Relaxed structures from a DFT study of Ti on Si's site in a stack of amorphous SiO2 between Ru(0001) electrodes with 1.1 more O per nm²

They can include metastable forms and reference structures, such as a clean host or a free molecule. Learned potentials proposed many of the starting structures, and made any amorphous part.

A periodic cell (O74Ru75Si35Ti), relaxed in r2SCAN:
185
Lattice="9.7515 0 0 0.3751 9.7442 0 0.5397 -0.2174 29.5115" pbc="T T T"
Ru 2.23 1.27 0.007
Ru 7.511 2.591 0.044
Ru 0.349 3.237 0.015
Ru 3.031 3.899 0.028
Ru 8.286 5.14 0.018
Ru 3.734 6.417 0.028
Ru 9.403 0.578 0.067
Ru 5.658 4.525 0.054
Ru 1.191 5.83 0.056
Ru 6.412 7.086 0.068
Ru 9.045 7.773 0.074
Ru 1.9 8.443 0.099
Ru 4.538 8.998 0.062
Ru 7.163 9.685 0.083
Ru 1.899 2.79 2.048
Ru 1.141 0.207 2.11
Ru 3.759 0.837 2.067
Ru 6.393 1.495 2.064
Ru 9.03 2.132 2.101
Ru 4.514 3.434 2.067
Ru 7.146 4.091 2.079
Ru 9.772 4.732 2.102
Ru 2.651 5.379 2.125
Ru 5.273 6.034 2.09
Ru 7.894 6.685 2.105
Ru 0.735 7.313 2.141
Ru 3.415 7.969 2.125
Ru 6.034 8.631 2.113
Ru 8.659 9.282 2.118
Ru 6.773 -0.008 4.25
Ru 2.284 1.295 4.234
Ru 4.903 1.923 4.206
Ru 7.526 2.576 4.233
Ru 0.416 3.223 4.233
Ru 3.032 3.869 4.249
Ru 5.655 4.525 4.235
Ru 6.397 7.125 4.243
Ru 1.906 8.424 4.243
Ru 4.532 9.075 4.237
Ru 9.401 0.642 4.252
Ru 8.281 5.174 4.25
Ru 1.151 5.814 4.256
Ru 3.787 6.465 4.26
Ru 9.03 7.771 4.274
Ru 7.143 4.088 6.316
Ru 1.157 0.194 6.384
Ru 3.772 0.842 6.389
Ru 6.406 1.506 6.423
Ru 9.013 2.162 6.413
Ru 1.904 2.797 6.383
Ru 4.536 3.448 6.416
Ru 9.76 4.754 6.414
Ru 2.652 5.391 6.406
Ru 5.278 6.019 6.431
Ru 7.908 6.658 6.411
Ru 0.802 7.338 6.385
Ru 3.402 8.003 6.39
Ru 6.02 8.665 6.373
Ru 8.648 9.315 6.363
Ru 9.418 0.703 8.432
Ru 2.271 1.293 8.445
Ru 4.846 1.887 8.43
Ru 0.451 3.222 8.439
Ru 6.396 7.186 8.439
Ru 9.035 7.798 8.417
Ru 1.915 8.439 8.441
Ru 4.487 9.076 8.444
Ru 6.812 0.002 8.479
Ru 7.551 2.503 8.514
Ru 3.038 3.887 8.454
Ru 5.557 4.547 8.525
Ru 1.14 5.845 8.463
Ru 3.794 6.461 8.453
Ru 8.31 5.231 8.586
O 7.102 4.036 9.68
O 7.731 8.249 10.04
Ti 8.158 6.684 10.847
O 9.775 6.734 11.723
O 6.731 6.488 11.982
O 5.529 8.786 12.595
O 2.726 0.402 12.905
O 4.25 6.42 12.962
Si 5.68 7.189 12.983
Si 0.785 6.671 13.139
O 1.847 5.426 13.165
Si 4.255 0.076 13.46
O 1.605 8.022 13.484
O 5.013 1.45 13.876
Si 3.327 5.428 13.852
O 4.111 4.006 13.961
Si 2.458 9.203 14.121
O 9.372 6.605 14.27
O 6.233 7.096 14.497
O 0.467 2.576 14.702
O 7.987 4.272 14.69
O 3.986 8.892 14.69
Si 4.439 2.668 14.819
O 1.265 0.229 15.284
O 3.011 5.977 15.35
O 3.045 2.15 15.415
Si 8.692 5.653 15.353
Si 9.085 3.382 15.514
Si 1.521 1.786 15.671
O 5.446 2.924 16.064
O 9.802 4.748 16.139
Si 6.312 7.124 16.1
O 7.742 6.419 16.395
O 8.559 2.42 16.732
O 6.355 8.634 16.663
O 5.113 6.3 16.827
Si 3.48 6.419 16.813
O 1.261 2.236 17.217
O 3.088 7.956 17.169
Si 5.688 2.634 17.649
O 6.351 1.173 17.895
Si 9.606 2.511 18.009
O 2.736 5.561 17.986
Si 6.25 9.396 18.084
O 6.655 3.718 18.333
O 4.256 2.743 18.4
Si 3.433 8.555 18.639
O 4.726 9.494 18.597
O 9.261 3.948 18.697
O 2.202 9.441 19.122
O 9.643 1.441 19.224
O 7.082 8.578 19.192
Si 7.786 4.353 19.276
O 7.443 5.927 19.314
Si 2.86 5.905 19.59
O 3.752 7.279 19.619
Si 3.699 2.995 19.89
Si 1.252 0.933 19.975
O 2.315 2.163 20.083
Si 7.584 7.34 20.078
O 3.479 4.566 20.217
O 9.149 7.57 20.341
O 1.585 6.276 20.5
O 7.786 3.749 20.783
O 4.849 2.594 20.973
O 0.874 0.341 21.413
Si 10.091 6.78 21.385
O 6.814 7.232 21.507
O 9.398 5.459 22.02
Si 8.525 4.105 22.17
O 3.593 1.03 22.504
Si 4.676 2.235 22.529
O 10.301 7.837 22.598
O 9.445 2.881 22.721
Si 1.303 9.266 22.796
Si 6.717 7.856 22.994
O 7.768 9.118 23.09
O 5.985 1.609 23.233
O 5.245 8.488 23.197
O 7.355 4.324 23.255
O 2.723 8.69 23.293
O 4.162 3.51 23.4
Si 4.062 9.515 23.514
O 0.547 0.651 23.915
Si 6.952 0.61 24.056
Si 9.533 2.068 24.134
O 6.95 6.73 24.139
O 8.077 1.588 24.642
Si 7.081 5.174 24.595
Si 4.217 4.123 24.902
O 3.793 0.477 24.968
O 3.296 5.422 25.11
O 10.12 3.067 25.278
O 5.73 4.572 25.259
O 6.663 9.544 25.28
O 8.268 4.96 25.663
O 3.62 2.981 25.923
Si 9.642 4.317 26.245
O 0.965 5.539 26.211
Si 3.801 1.429 26.263
O 2.702 7.673 26.337
Si 2.494 6.043 26.384
Si 5.945 -0.179 26.846
O 5.252 1.324 27.061
O 2.699 0.637 27.194
O 5.026 8.592 27.264
Si 3.307 8.691 27.486
O 7.663 9.251 27.616
O 9.435 3.782 27.771
O 3.048 5.476 27.822
Ru 5.416 1.729 29.502

A periodic cell (O74Ru75Si35Ti), relaxed in r2SCAN:
185
Lattice="9.7515 0 0 0.3751 9.7442 0 0.5397 -0.2174 29.5115" pbc="T T T"
Ru 9.416 0.478 -0.002
Ru 6.424 6.988 0
Ru 9.052 7.673 0.005
Ru 1.91 8.35 0.032
Ru 7.175 9.588 0.015
Ru 1.156 0.103 2.045
Ru 3.779 0.741 2.008
Ru 6.405 1.395 2.001
Ru 9.043 2.034 2.031
Ru 1.909 2.693 1.994
Ru 4.533 3.331 2.003
Ru 7.158 3.987 2.025
Ru 9.786 4.629 2.032
Ru 5.292 5.933 2.02
Ru 7.903 6.587 2.034
Ru 6.048 8.527 2.049
Ru 8.674 9.178 2.046
Ru 2.664 5.277 2.051
Ru 0.751 7.212 2.07
Ru 3.427 7.871 2.056
Ru 9.419 0.537 4.171
Ru 2.304 1.184 4.169
Ru 4.924 1.819 4.161
Ru 7.541 2.468 4.178
Ru 0.421 3.121 4.183
Ru 3.044 3.763 4.173
Ru 5.669 4.415 4.175
Ru 8.3 5.068 4.175
Ru 1.168 5.707 4.177
Ru 3.803 6.365 4.174
Ru 6.415 7.009 4.19
Ru 9.05 7.666 4.195
Ru 1.917 8.315 4.172
Ru 4.544 8.977 4.169
Ru 7.165 9.625 4.182
Ru 1.165 0.082 6.313
Ru 3.795 0.737 6.317
Ru 6.414 1.39 6.341
Ru 9.047 2.036 6.319
Ru 1.915 2.687 6.323
Ru 4.545 3.329 6.331
Ru 7.165 3.987 6.319
Ru 9.787 4.636 6.329
Ru 2.668 5.284 6.333
Ru 5.278 5.918 6.311
Ru 7.923 6.566 6.301
Ru 0.816 7.228 6.306
Ru 3.418 7.887 6.317
Ru 6.03 8.538 6.308
Ru 8.677 9.197 6.298
Ru 9.03 7.703 8.35
Ru 9.446 0.55 8.363
Ru 2.296 1.176 8.375
Ru 4.917 1.837 8.373
Ru 7.528 2.447 8.372
Ru 0.456 3.109 8.375
Ru 3.037 3.766 8.375
Ru 5.638 4.386 8.374
Ru 8.287 5.024 8.403
Ru 1.213 5.721 8.376
Ru 3.789 6.373 8.373
Ru 6.441 7.067 8.362
Ru 1.93 8.324 8.375
Ru 4.498 8.96 8.373
Ru 7.189 9.593 8.391
O 7.631 8.008 9.898
O 8.185 4.966 10.365
Ti 8.125 6.599 11.046
O 9.766 6.946 11.82
O 6.714 6.646 12.196
O 5.478 8.942 12.677
O 2.661 0.54 12.99
O 4.192 6.594 13.051
Si 5.622 7.36 13.118
Si 0.752 6.823 13.237
O 1.803 5.568 13.252
Si 4.201 0.237 13.526
O 1.582 8.15 13.637
O 4.964 1.616 13.904
Si 3.285 5.578 13.929
O 4.086 4.164 14.013
Si 2.425 9.353 14.233
O 9.317 6.737 14.346
O 6.133 7.275 14.64
O 0.431 2.704 14.761
O 7.945 4.395 14.752
O 3.963 9.076 14.785
Si 4.404 2.821 14.863
O 1.24 0.378 15.4
Si 8.65 5.773 15.422
O 2.984 6.096 15.438
O 3.009 2.316 15.471
Si 9.045 3.504 15.57
Si 1.492 1.943 15.746
O 5.425 3.039 16.102
O 9.764 4.866 16.198
Si 6.267 7.23 16.232
O 7.702 6.525 16.473
O 8.523 2.537 16.788
O 6.317 8.724 16.825
O 5.083 6.374 16.946
Si 3.455 6.523 16.902
O 3.102 8.072 17.242
O 1.231 2.405 17.287
Si 5.639 2.749 17.688
O 6.305 1.296 17.972
Si 9.565 2.648 18.066
O 2.682 5.681 18.066
Si 6.219 9.523 18.219
O 4.192 2.855 18.414
O 6.595 3.845 18.362
O 4.323 -0.133 18.743
O 9.207 4.083 18.749
Si 3.404 8.672 18.718
O 2.155 9.572 19.125
O 9.602 1.573 19.278
Si 7.722 4.488 19.298
O 7.384 6.063 19.301
O 7.073 8.739 19.337
Si 2.831 6.003 19.669
O 3.687 7.398 19.711
Si 3.664 3.093 19.916
Si 1.212 1.044 20.01
O 2.276 2.274 20.14
Si 7.561 7.433 20.131
O 3.484 4.665 20.266
O 9.133 7.612 20.389
O 1.56 6.318 20.601
O 7.702 3.89 20.806
O 4.835 2.659 20.963
O 0.841 0.395 21.426
Si 10.054 6.83 21.456
O 6.801 7.231 21.554
O 9.358 5.517 22.1
Si 8.47 4.167 22.191
O 3.619 1.023 22.449
Si 4.677 2.248 22.505
O 9.382 2.906 22.677
O 10.259 7.901 22.655
Si 1.284 9.319 22.807
Si 6.704 7.873 23.029
O 7.758 9.135 23.082
O 6.005 1.638 23.18
O 5.225 8.486 23.217
O 7.319 4.347 23.303
O 2.706 8.727 23.279
O 4.141 3.484 23.414
Si 4.054 9.535 23.491
O 0.556 0.715 23.921
Si 6.951 0.643 24.029
Si 9.51 2.117 24.099
O 6.939 6.763 24.189
O 8.071 1.613 24.635
Si 7.038 5.203 24.635
O 3.783 0.53 24.93
Si 4.176 4.124 24.901
O 3.215 5.401 25.048
O 6.263 -0.16 25.24
O 10.107 3.141 25.21
O 5.67 4.616 25.278
O 8.206 4.969 25.716
O 3.611 2.992 25.953
Si 9.615 4.343 26.221
O 0.905 5.592 26.19
Si 3.795 1.433 26.255
Si 2.452 6.052 26.329
O 2.689 7.676 26.265
Si 6.313 9.542 26.805
O 5.244 1.298 27.059
O 2.697 0.61 27.164
O 5.02 8.559 27.192
Si 3.308 8.662 27.43
O 7.663 9.192 27.544
O 9.463 3.73 27.72
O 3.029 5.464 27.743
Ru 5.43 1.633 29.44
Ru 2.78 0.961 29.463
Ru 8.063 2.272 29.495
Ru 0.903 2.929 29.462
Ru 3.589 3.58 29.48
Ru 6.212 4.208 29.496
Ru 8.836 4.826 29.463
Ru 1.751 5.516 29.498
Ru 4.287 6.102 29.47
Ru 5.089 8.687 29.505

A periodic cell (O74Ru75Si35Ti), relaxed in r2SCAN:
185
Lattice="9.7515 0 0 0.3751 9.7442 0 0.5397 -0.2174 29.5115" pbc="T T T"
Ru 9.497 0.515 0.02
Ru 7.61 2.53 -0.001
Ru 5.756 4.465 0.007
Ru 1.293 5.77 0.013
Ru 6.507 7.027 0.019
Ru 9.132 7.711 0.026
Ru 4.626 8.942 0.017
Ru 7.255 9.628 0.027
Ru 1.99 8.384 0.064
Ru 3.862 0.78 2.028
Ru 6.489 1.432 2.017
Ru 1.994 2.731 2.012
Ru 4.616 3.369 2.023
Ru 7.242 4.027 2.045
Ru 5.374 5.972 2.041
Ru 1.239 0.144 2.072
Ru 9.126 2.07 2.054
Ru 9.871 4.666 2.055
Ru 2.75 5.317 2.075
Ru 7.989 6.626 2.056
Ru 0.832 7.25 2.094
Ru 3.513 7.908 2.081
Ru 6.133 8.567 2.067
Ru 8.757 9.219 2.064
Ru 9.503 0.574 4.196
Ru 2.393 1.228 4.194
Ru 5.01 1.863 4.184
Ru 7.628 2.505 4.193
Ru 0.512 3.156 4.194
Ru 3.138 3.803 4.198
Ru 5.754 4.456 4.2
Ru 8.389 5.106 4.198
Ru 1.256 5.752 4.196
Ru 3.892 6.405 4.205
Ru 6.497 7.053 4.21
Ru 9.137 7.712 4.218
Ru 2.005 8.355 4.195
Ru 4.633 9.018 4.191
Ru 7.252 9.665 4.202
Ru 1.258 0.125 6.332
Ru 3.887 0.783 6.349
Ru 9.136 2.083 6.345
Ru 2.01 2.732 6.345
Ru 7.253 4.02 6.321
Ru 9.903 4.674 6.33
Ru 5.366 5.954 6.347
Ru 8.028 6.612 6.32
Ru 0.899 7.272 6.337
Ru 3.51 7.928 6.342
Ru 6.119 8.59 6.329
Ru 8.764 9.234 6.326
Ru 6.503 1.433 6.361
Ru 4.638 3.378 6.37
Ru 2.759 5.326 6.357
Ru 6.526 7.112 8.349
Ru 9.533 0.6 8.383
Ru 2.38 1.22 8.4
Ru 5.006 1.867 8.398
Ru 7.634 2.474 8.387
Ru 0.546 3.159 8.391
Ru 3.116 3.809 8.402
Ru 8.374 5.075 8.391
Ru 1.287 5.771 8.403
Ru 3.855 6.415 8.396
Ru 9.123 7.729 8.395
Ru 2.024 8.364 8.395
Ru 4.587 9.024 8.396
Ru 7.276 9.646 8.418
Ru 5.828 4.464 8.46
O 7.676 8.052 9.944
O 7.371 4.978 10.143
Ti 7.918 6.524 10.969
O 9.587 6.612 11.774
O 6.612 6.7 12.193
O 5.328 8.942 12.62
O 2.517 0.551 12.899
O 4.114 6.546 13.064
Si 5.502 7.383 13.116
Si 0.629 6.725 13.164
O 1.725 5.516 13.257
O 1.417 8.128 13.403
Si 4.041 0.229 13.469
O 4.829 1.58 13.893
Si 3.193 5.554 13.954
O 3.974 4.135 14.08
Si 2.243 9.311 14.081
O 9.257 6.722 14.341
O 6.046 7.349 14.627
O 3.766 9.018 14.672
O 10.074 2.695 14.75
O 7.853 4.393 14.756
Si 4.287 2.766 14.887
O 1.061 0.321 15.265
Si 8.573 5.769 15.418
O 2.87 6.132 15.437
O 2.893 2.221 15.465
Si 8.947 3.494 15.577
Si 1.362 1.861 15.696
O 5.326 2.971 16.114
O 9.668 4.852 16.209
Si 6.185 7.25 16.215
O 7.623 6.548 16.446
O 8.421 2.514 16.782
O 6.212 8.732 16.839
O 5.01 6.359 16.899
Si 3.383 6.539 16.894
O 1.116 2.279 17.254
O 3.074 8.092 17.255
Si 5.572 2.728 17.705
O 6.255 1.286 18.012
Si 9.475 2.575 18.058
O 2.621 5.691 18.061
Si 6.159 9.514 18.246
O 4.123 2.835 18.423
O 6.524 3.838 18.372
O 9.146 4.016 18.743
Si 3.364 8.662 18.745
O 4.273 -0.129 18.798
O 2.099 9.535 19.161
O 9.527 1.518 19.287
Si 7.675 4.455 19.305
O 7.377 6.039 19.309
O 7.028 8.705 19.331
Si 2.782 5.996 19.666
O 3.665 7.373 19.712
Si 3.594 3.073 19.925
Si 1.146 1.017 20.025
O 2.204 2.254 20.139
Si 7.526 7.413 20.139
O 3.408 4.646 20.262
O 9.089 7.628 20.416
O 1.518 6.337 20.594
O 7.666 3.873 20.822
O 4.774 2.653 20.967
O 0.793 0.386 21.453
Si 10.021 6.838 21.466
O 6.757 7.214 21.558
O 9.329 5.514 22.092
Si 8.453 4.159 22.197
O 3.581 1.035 22.482
Si 4.651 2.25 22.515
O 9.381 2.908 22.679
O 10.242 7.89 22.678
Si 1.261 9.314 22.834
Si 6.68 7.869 23.031
O 7.738 9.13 23.068
O 5.986 1.626 23.167
O 5.205 8.491 23.226
O 7.321 4.34 23.328
O 2.686 8.729 23.305
O 4.153 3.498 23.429
Si 4.035 9.539 23.515
O 0.541 0.716 23.945
Si 6.94 0.64 24.018
Si 9.5 2.124 24.107
O 6.928 6.763 24.192
O 8.051 1.623 24.621
Si 7.049 5.208 24.653
Si 4.194 4.133 24.918
O 3.79 0.528 24.953
O 3.243 5.417 25.064
O 6.277 -0.169 25.241
O 10.093 3.148 25.219
O 5.689 4.612 25.306
O 8.228 4.999 25.73
O 3.622 2.998 25.963
Si 9.633 4.359 26.236
O 0.939 5.595 26.21
Si 3.824 1.443 26.271
Si 2.485 6.065 26.35
O 2.725 7.691 26.288
Si 5.977 -0.183 26.813
O 5.284 1.319 27.053
O 2.74 0.624 27.197
O 5.065 8.576 27.217
Si 3.353 8.673 27.454
O 7.706 9.229 27.553
O 9.489 3.748 27.739
O 3.077 5.484 27.761
Ru 2.86 0.996 29.487
Ru 5.506 1.67 29.461
Ru 0.987 2.966 29.482
Ru 3.67 3.617 29.499
Ru 8.912 4.864 29.488
Ru 4.366 6.14 29.494

A periodic cell (O74Ru75Si35Ti), relaxed in r2SCAN:
185
Lattice="9.7515 0 0 0.3751 9.7442 0 0.5397 -0.2174 29.5115" pbc="T T T"
Ru 2.141 1.177 0.013
Ru 4.79 1.839 0.003
Ru 0.258 3.14 0.019
Ru 2.942 3.798 0.036
Ru 8.199 5.038 0.001
Ru 3.647 6.319 0.03
Ru 9.314 0.477 0.072
Ru 7.414 2.481 0.061
Ru 5.565 4.419 0.056
Ru 1.104 5.732 0.052
Ru 6.313 6.975 0.068
Ru 8.949 7.669 0.079
Ru 1.806 8.355 0.076
Ru 4.456 8.9 0.058
Ru 7.071 9.584 0.099
Ru 1.049 0.097 2.111
Ru 3.668 0.733 2.082
Ru 6.289 1.394 2.081
Ru 8.938 2.031 2.105
Ru 1.798 2.685 2.062
Ru 4.42 3.324 2.076
Ru 7.047 3.989 2.091
Ru 9.675 4.627 2.102
Ru 2.55 5.275 2.122
Ru 5.178 5.923 2.089
Ru 7.796 6.577 2.104
Ru 0.645 7.204 2.133
Ru 3.318 7.868 2.116
Ru 5.933 8.519 2.122
Ru 8.564 9.173 2.111
Ru 9.305 0.527 4.243
Ru 4.804 1.808 4.246
Ru 7.423 2.47 4.233
Ru 2.921 3.757 4.248
Ru 5.553 4.404 4.247
Ru 3.677 6.359 4.246
Ru 6.3 7.001 4.235
Ru 1.803 8.305 4.233
Ru 4.429 8.963 4.245
Ru 7.047 9.613 4.242
Ru 2.178 1.173 4.251
Ru 0.302 3.108 4.264
Ru 8.18 5.066 4.255
Ru 1.048 5.704 4.267
Ru 8.925 7.657 4.258
Ru 8.546 9.188 6.302
Ru 1.029 0.078 6.416
Ru 3.668 0.728 6.384
Ru 6.295 1.359 6.417
Ru 8.931 2.013 6.414
Ru 1.792 2.672 6.408
Ru 4.415 3.331 6.401
Ru 7.036 3.979 6.39
Ru 9.667 4.624 6.399
Ru 2.55 5.268 6.403
Ru 5.169 5.916 6.379
Ru 7.797 6.581 6.425
Ru 0.652 7.227 6.397
Ru 3.297 7.876 6.385
Ru 5.932 8.523 6.421
Ru 4.825 1.801 8.448
Ru 7.368 2.481 8.428
Ru 2.911 3.767 8.446
Ru 5.517 4.387 8.447
Ru 3.664 6.369 8.448
Ru 1.837 8.274 8.442
Ru 4.442 8.952 8.449
Ru 9.366 0.58 8.522
Ru 2.142 1.158 8.456
Ru 0.336 3.082 8.457
Ru 8.188 5.026 8.482
Ru 1.067 5.736 8.451
Ru 6.218 6.977 8.455
Ru 8.913 7.613 8.523
Ru 6.944 9.632 8.52
O 8.531 9.225 9.662
O 8.389 4.833 10.472
Ti 8.452 6.529 10.881
O 10.053 6.927 11.703
O 6.927 6.934 11.851
O 5.611 9.051 12.559
O 4.478 6.621 12.95
Si 5.869 7.469 12.928
O 2.794 0.583 12.966
O 2.082 5.584 13.129
Si 0.993 6.804 13.142
Si 4.344 0.289 13.472
O 1.759 8.152 13.602
Si 3.549 5.625 13.832
O 5.107 1.654 13.881
O 4.347 4.216 13.964
O 9.531 6.651 14.21
Si 2.592 9.363 14.198
O 6.443 7.377 14.441
O 0.512 2.672 14.713
O 8.061 4.399 14.711
O 4.142 9.087 14.719
Si 4.551 2.864 14.829
Si 8.823 5.771 15.332
O 3.173 6.143 15.327
O 1.427 0.389 15.377
O 3.109 2.424 15.374
Si 9.149 3.494 15.531
Si 1.62 1.969 15.688
Si 6.482 7.329 16.049
O 5.535 3.037 16.102
O 9.898 4.85 16.143
O 7.898 6.599 16.346
O 6.523 8.811 16.681
O 8.636 2.54 16.758
O 5.28 6.49 16.758
Si 3.647 6.566 16.792
O 1.355 2.417 17.234
O 3.205 8.082 17.17
Si 5.763 2.747 17.682
O 6.457 1.31 17.966
Si 9.693 2.649 18.024
O 2.931 5.675 17.962
Si 6.362 9.529 18.117
O 6.711 3.858 18.336
O 4.325 2.834 18.425
O 4.452 -0.131 18.598
Si 3.531 8.682 18.641
O 9.329 4.081 18.714
O 2.299 9.581 19.1
O 9.731 1.568 19.229
O 7.157 8.698 19.241
Si 7.846 4.471 19.281
O 7.49 6.039 19.313
Si 2.973 6.016 19.573
O 3.83 7.41 19.635
Si 3.773 3.101 19.913
Si 1.332 1.044 19.98
O 2.383 2.283 20.123
Si 7.651 7.437 20.095
O 3.582 4.68 20.222
O 9.223 7.634 20.33
O 1.662 6.353 20.454
O 7.831 3.838 20.775
O 4.912 2.68 21
O 0.945 0.402 21.395
Si 10.168 6.83 21.358
O 6.893 7.296 21.529
O 9.485 5.502 21.997
Si 8.576 4.17 22.162
O 3.671 1.035 22.47
Si 4.719 2.267 22.538
O 10.358 7.887 22.575
O 9.467 2.925 22.716
Si 1.354 9.316 22.773
Si 6.771 7.897 23.02
O 7.814 9.163 23.132
O 7.398 4.394 23.239
O 5.291 8.508 23.224
O 6.031 1.661 23.254
O 2.766 8.731 23.283
O 4.148 3.503 23.427
Si 4.109 9.544 23.509
O 0.584 0.694 23.894
Si 6.985 0.657 24.087
Si 9.566 2.106 24.123
O 6.995 6.771 24.168
Si 7.094 5.204 24.595
O 8.12 1.625 24.665
Si 4.216 4.129 24.921
O 3.811 0.521 24.959
O 3.272 5.411 25.126
O 5.728 4.606 25.234
O 6.3 -0.143 25.304
O 10.16 3.1 25.266
O 8.251 4.945 25.68
O 3.656 2.989 25.969
Si 9.635 4.318 26.247
O 0.925 5.566 26.212
Si 3.795 1.427 26.285
O 2.673 7.663 26.336
Si 2.461 6.036 26.389
Si 6.294 9.534 26.86
O 5.225 1.287 27.122
O 2.673 0.617 27.181
O 4.99 8.559 27.239
Si 3.278 8.675 27.485
O 7.622 9.169 27.632
O 9.434 3.752 27.76
O 2.989 5.442 27.824

A periodic cell (O74Ru75Si35Ti), relaxed in r2SCAN:
185
Lattice="9.7515 0 0 0.3751 9.7442 0 0.5397 -0.2174 29.5115" pbc="T T T"
Ru 2.028 1.179 0.024
Ru 4.669 1.841 0.014
Ru 0.132 3.142 0.031
Ru 2.817 3.794 0.048
Ru 8.079 5.041 0.017
Ru 3.527 6.322 0.05
Ru 9.19 0.478 0.082
Ru 7.292 2.473 0.082
Ru 5.449 4.426 0.076
Ru 0.986 5.727 0.063
Ru 6.194 6.975 0.093
Ru 8.83 7.672 0.089
Ru 1.697 8.356 0.086
Ru 4.339 8.9 0.078
Ru 6.956 9.584 0.132
Ru 0.923 0.094 2.121
Ru 3.539 0.731 2.093
Ru 6.17 1.394 2.103
Ru 8.809 2.023 2.121
Ru 1.674 2.681 2.07
Ru 4.292 3.327 2.087
Ru 6.924 3.988 2.114
Ru 9.552 4.63 2.111
Ru 2.423 5.269 2.14
Ru 5.061 5.922 2.112
Ru 7.668 6.571 2.12
Ru 0.525 7.207 2.142
Ru 3.185 7.872 2.135
Ru 5.808 8.516 2.14
Ru 8.444 9.175 2.14
Ru 4.667 1.819 4.235
Ru 9.168 0.529 4.274
Ru 2.05 1.172 4.271
Ru 7.294 2.455 4.267
Ru 9.925 3.112 4.269
Ru 2.794 3.754 4.26
Ru 5.42 4.41 4.275
Ru 8.045 5.063 4.281
Ru 0.921 5.707 4.273
Ru 3.543 6.353 4.251
Ru 6.169 7.002 4.274
Ru 8.806 7.657 4.262
Ru 1.668 8.303 4.276
Ru 4.291 8.965 4.253
Ru 6.912 9.612 4.268
Ru 5.777 8.518 6.343
Ru 0.902 0.063 6.409
Ru 3.532 0.714 6.429
Ru 6.152 1.365 6.434
Ru 8.79 2.037 6.428
Ru 1.646 2.678 6.428
Ru 4.277 3.33 6.418
Ru 6.887 3.973 6.408
Ru 9.54 4.619 6.389
Ru 2.4 5.268 6.426
Ru 5.032 5.928 6.436
Ru 7.629 6.579 6.433
Ru 0.541 7.216 6.405
Ru 3.162 7.886 6.434
Ru 8.389 9.198 6.406
Ru 9.123 0.515 8.469
Ru 2.048 1.139 8.467
Ru 4.623 1.861 8.454
Ru 7.257 2.405 8.457
Ru 9.903 3.104 8.483
Ru 2.811 3.749 8.467
Ru 5.392 4.436 8.48
Ru 8.011 5.082 8.497
Ru 0.847 5.684 8.52
Ru 3.471 6.307 8.46
Ru 6.172 6.907 8.542
Ru 8.81 7.681 8.458
Ru 1.674 8.324 8.492
Ru 4.17 8.993 8.524
Ru 6.971 9.672 8.537
O 5.731 8.516 9.616
O 9.249 5.055 10.154
Ti 8.773 6.689 10.845
O 0.539 7.193 11.736
O 7.225 6.868 11.88
O 5.886 9.017 12.625
O 4.693 6.613 12.884
Si 6.118 7.414 12.916
O 3.025 0.512 13.007
O 2.265 5.644 13.072
Si 1.187 6.872 13.172
Si 4.582 0.246 13.51
Si 3.746 5.625 13.764
O 1.964 8.142 13.784
O 5.295 1.647 13.891
O 4.525 4.202 13.86
O 9.677 6.629 14.165
Si 2.834 9.362 14.295
O 6.617 7.264 14.452
O 0.646 2.634 14.69
O 8.205 4.388 14.674
Si 4.709 2.884 14.785
O 4.391 9.084 14.792
O 3.25 2.505 15.33
Si 8.974 5.756 15.299
O 3.395 6.088 15.285
O 1.669 0.42 15.448
Si 9.287 3.477 15.493
Si 1.785 2.014 15.691
O 5.657 3.08 16.081
O 10.059 4.829 16.088
Si 6.646 7.284 16.062
O 8.068 6.558 16.356
O 8.767 2.55 16.735
O 6.71 8.78 16.657
Si 3.791 6.529 16.769
O 5.428 6.491 16.796
O 3.287 8.037 17.12
O 1.494 2.492 17.224
Si 5.869 2.747 17.656
O 6.552 1.3 17.912
O 3.053 5.645 17.933
Si 9.817 2.694 18.001
Si 6.467 9.516 18.073
O 6.825 3.844 18.312
O 4.441 2.827 18.419
O 4.915 9.591 18.494
Si 3.613 8.671 18.579
O 9.428 4.121 18.692
O 2.397 9.589 19.046
O 9.844 1.595 19.19
O 7.22 8.708 19.244
Si 7.937 4.478 19.264
O 7.526 6.035 19.313
Si 3.059 6.009 19.542
O 3.902 7.414 19.596
Si 1.432 1.045 19.943
Si 3.875 3.101 19.901
O 2.487 2.277 20.102
Si 7.711 7.436 20.086
O 3.676 4.681 20.205
O 9.292 7.602 20.282
O 1.742 6.34 20.424
O 7.921 3.823 20.747
O 4.989 2.68 21.014
Si 10.237 6.812 21.321
O 1.023 0.398 21.353
O 6.968 7.312 21.529
O 9.556 5.489 21.978
Si 8.624 4.172 22.151
O 3.71 1.03 22.458
Si 4.747 2.27 22.547
O 10.396 7.888 22.528
O 9.488 2.927 22.742
Si 1.392 9.316 22.735
Si 6.806 7.9 23.023
O 7.414 4.416 23.19
O 5.321 8.506 23.214
O 7.835 9.171 23.167
O 6.041 1.676 23.307
O 2.795 8.725 23.264
O 4.131 3.502 23.414
Si 4.135 9.539 23.498
O 0.596 0.681 23.858
Si 6.993 0.656 24.125
Si 9.583 2.087 24.135
O 7.012 6.767 24.167
Si 7.095 5.192 24.564
O 8.145 1.608 24.696
Si 4.203 4.125 24.91
O 3.806 0.509 24.954
O 3.265 5.408 25.144
O 5.723 4.598 25.193
O 6.29 -0.141 25.335
O 10.178 3.065 25.294
O 8.242 4.899 25.651
O 3.638 2.982 25.952
O 0.9 5.539 26.207
Si 3.754 1.419 26.277
Si 9.617 4.288 26.251
Si 2.429 6.019 26.399
O 2.618 7.648 26.354
Si 6.239 9.526 26.881
O 5.168 1.278 27.142
O 2.613 0.615 27.155
O 4.927 8.556 27.252
Si 3.211 8.681 27.489
O 7.554 9.145 27.671
O 9.375 3.752 27.768
O 2.926 5.425 27.845
